Relaxed surfaces of CuInMgTe3 (C2221)

Miller indices refer to the conventional cell with roughly a = 6.3 Å, b = 18.9 Å, c = 6.3 Å. A slab's termination, or an adsorbate's site, needn't be the most stable one. Unless it was free, the lattice is the bulk crystal's, which may come from another functional.

A (101) slab (10 Cu, 10 In, 10 Mg and 30 Te atoms), relaxed in r2SCAN+rVV10:
60
Lattice="8.8702 0 0 0 18.8997 0 0 0 23.4963" pbc="T T F"
Te 7.749 16.011 6.969
Te 3.451 3.016 7.089
Te 7.615 3.04 7.116
Te 3.073 9.524 7.089
Te 7.825 9.436 7.188
Te 3.327 15.876 7.197
In 1.1 1.851 7.897
Cu 1.078 8.284 7.939
In 5.359 8.359 7.931
Mg 0.976 14.64 7.87
Mg 5.667 14.599 7.852
Cu 5.525 1.884 7.956
Cu 3.357 10.699 9.348
Cu 7.755 17.045 9.32
Mg 3.337 4.563 9.397
Mg 7.714 4.566 9.428
Te 1.088 6.225 9.398
Te 5.75 18.767 9.442
Te 1.332 12.425 9.484
Te 5.41 12.374 9.475
In 7.835 10.927 9.56
In 3.359 17.305 9.602
Te 5.515 6.257 9.721
Te 0.907 18.697 9.743
Te 7.745 15.68 11.545
Te 3.438 9.372 11.579
Cu 1.109 1.418 11.748
In 5.545 1.455 11.748
Te 3.188 3.002 11.727
In 1.109 7.758 11.748
Cu 5.545 7.881 11.748
Mg 1.109 14.021 11.748
Mg 5.545 13.969 11.748
Te 7.901 3.002 11.769
Te 7.651 9.372 11.918
Te 3.344 15.68 11.951
Te 5.574 6.257 13.776
Te 1.311 18.697 13.754
In 3.254 10.927 13.937
In 7.73 17.305 13.894
Te 0.887 12.425 14.012
Te 5.679 12.374 14.022
Mg 3.375 4.566 14.068
Mg 7.752 4.563 14.099
Te 1.131 6.225 14.098
Cu 7.732 10.699 14.148
Te 5.339 18.767 14.055
Cu 3.334 17.045 14.177
Cu 5.564 1.884 15.541
In 1.118 1.851 15.599
Cu 1.141 8.284 15.557
In 5.73 8.359 15.565
Mg 1.243 14.64 15.626
Mg 5.422 14.599 15.644
Te 3.264 9.436 16.308
Te 7.762 15.876 16.299
Te 3.474 3.04 16.38
Te 7.638 3.016 16.408
Te 8.016 9.524 16.407
Te 3.34 16.011 16.527

A (130) slab (6 Cu, 6 In, 6 Mg and 18 Te atoms), relaxed in r2SCAN+rVV10:
36
Lattice="6.2741 0 0 0 13.3327 0 0 0 25.7339" pbc="T T F"
Te 3.1 7.654 6.996
Te 3.321 12.204 7.129
Te 3.145 3.401 7.167
Mg 1.917 9.933 7.808
Cu 2.041 5.555 7.887
In 1.948 1.05 8.018
Mg 4.523 7.763 9.307
Te 0.05 5.633 9.44
Cu 4.472 12.217 9.443
In 4.677 3.39 9.525
Te 6.054 10.131 9.532
Te 6.079 0.928 9.76
Te 3.013 12.338 11.58
Cu 1.459 1.055 11.737
Te 2.945 3.197 11.754
Mg 1.512 5.593 11.794
Te 3.199 7.797 11.81
In 1.437 9.995 11.814
Te 0.062 1.112 13.924
Mg 4.649 3.317 13.94
In 4.574 12.248 13.92
Te 6.082 5.713 13.98
Cu 4.596 7.854 13.997
Te 6.15 9.904 14.154
Te 2.942 7.981 15.974
In 1.54 5.52 16.209
Te 2.917 12.111 16.202
Te 3.187 3.277 16.294
Cu 1.335 10.025 16.291
Mg 1.386 1.147 16.427
In 5.085 7.859 17.716
Cu 5.179 3.355 17.847
Mg 5.054 12.309 17.926
Te 0.008 5.509 18.567
Te 0.184 10.038 18.604
Te 6.237 1.255 18.738

A (031) slab (10 Cu, 10 In, 10 Mg and 30 Te atoms), relaxed in r2SCAN+rVV10:
60
Lattice="6.2703 0 0 0 26.6735 0 0 0 23.503" pbc="T T F"
Te 4.594 22.347 6.922
Te 4.61 0.063 7.053
Te 4.808 4.336 7.088
Te 4.748 8.954 7.127
Te 4.858 17.8 7.145
Te 4.834 13.404 7.234
Mg 3.404 20.101 7.701
Cu 3.604 2.223 7.847
Cu 3.618 24.533 7.758
Mg 3.509 6.552 7.891
In 3.459 11.167 8.085
In 3.465 15.676 8.06
Mg 6.037 22.34 9.212
Te 1.541 24.454 9.241
In 6.154 0.083 9.296
Te 1.236 19.893 9.398
Te 1.741 2.213 9.545
In 6.169 4.314 9.513
Cu 6.046 13.452 9.534
Cu 5.973 17.775 9.492
Mg 6.2 8.886 9.55
Te 1.198 15.625 9.635
Te 1.521 6.668 9.711
Te 1.306 11.336 9.755
Mg 3.043 24.519 11.5
In 2.929 20.053 11.607
Te 4.577 0.131 11.729
Cu 3.095 2.273 11.726
Te 4.439 4.482 11.752
Cu 3.095 6.691 11.777
Te 4.577 8.833 11.774
Te 4.69 13.392 11.75
Te 4.688 17.819 11.752
Te 4.69 22.245 11.753
In 2.929 15.585 11.896
Mg 3.043 11.119 12.003
Te 1.306 24.302 13.748
Te 1.521 2.296 13.792
Te 1.198 20.012 13.868
Mg 6.2 0.078 13.953
In 6.169 4.65 13.99
Te 1.741 6.751 13.958
Cu 5.973 17.862 14.011
Cu 6.046 22.185 13.969
Te 1.236 15.744 14.105
In 6.154 8.881 14.207
Te 1.541 11.184 14.262
Mg 6.037 13.297 14.291
In 3.465 19.961 15.443
In 3.459 24.47 15.418
Mg 3.509 2.412 15.612
Cu 3.604 6.741 15.656
Cu 3.618 11.105 15.745
Mg 3.404 15.537 15.802
Te 4.834 22.234 16.269
Te 4.748 0.01 16.376
Te 4.808 4.628 16.415
Te 4.858 17.838 16.358
Te 4.61 8.902 16.45
Te 4.594 13.29 16.581

A (021) slab (4 Cu, 4 In, 4 Mg and 12 Te atoms), relaxed in r2SCAN+rVV10 with the first 10 atoms held:
24
Lattice="6.2703 0 0 -3.1351 11.343 0 0 0 24.4338" pbc="T T F"
Te 1.768 4.402 10.255
In 0 6.547 10.714
Te 1.665 8.748 11.262
Mg 0 10.947 11.558
Te 4.606 1.909 12.037
Cu 3.135 4.012 12.397
Te 4.503 6.137 12.868
Cu 3.135 8.263 13.34
Te -1.665 10.366 13.7
Mg 0 1.328 14.179
Te 4.838 2.816 7.324
Cu 3.225 1.285 8.222
Te -1.319 6.843 8.263
Cu 3.667 4.661 8.61
Te 1.481 0.024 9.339
Mg 3.508 8.844 9.265
In -0.134 2.376 9.715
Te 1.578 3.575 14.413
In -0.056 5.81 15.128
In 0.515 10.07 15.369
Te 1.946 7.774 15.605
Mg 3.572 3.336 16.254
Te 4.856 0.886 16.56
Te 4.753 5.438 17.387
